Relaxed crystal structures

TaNb2AlB8 (P6/mmm), relaxed in r2SCAN:
{"group": "P6/mmm", "cell": {"a": 3.049, "c": 13.496}, "sites": [["Ta", "1a", 0, 0, 0], ["Nb", "2e", 0, 0, 0.2456], ["Al", "1b", 0, 0, 0.5], ["B", "4h", "1/3", "2/3", 0.1236], ["B", "4h", "1/3", "2/3", 0.3807]]}

Zr2NbAlB8 (P6/mmm), relaxed in r2SCAN:
{"group": "P6/mmm", "cell": {"a": 3.1, "c": 13.798}, "sites": [["Zr", "2e", 0, 0, 0.2478], ["Nb", "1a", 0, 0, 0], ["Al", "1b", 0, 0, 0.5], ["B", "4h", "1/3", "2/3", 0.1205], ["B", "4h", "1/3", "2/3", 0.3841]]}
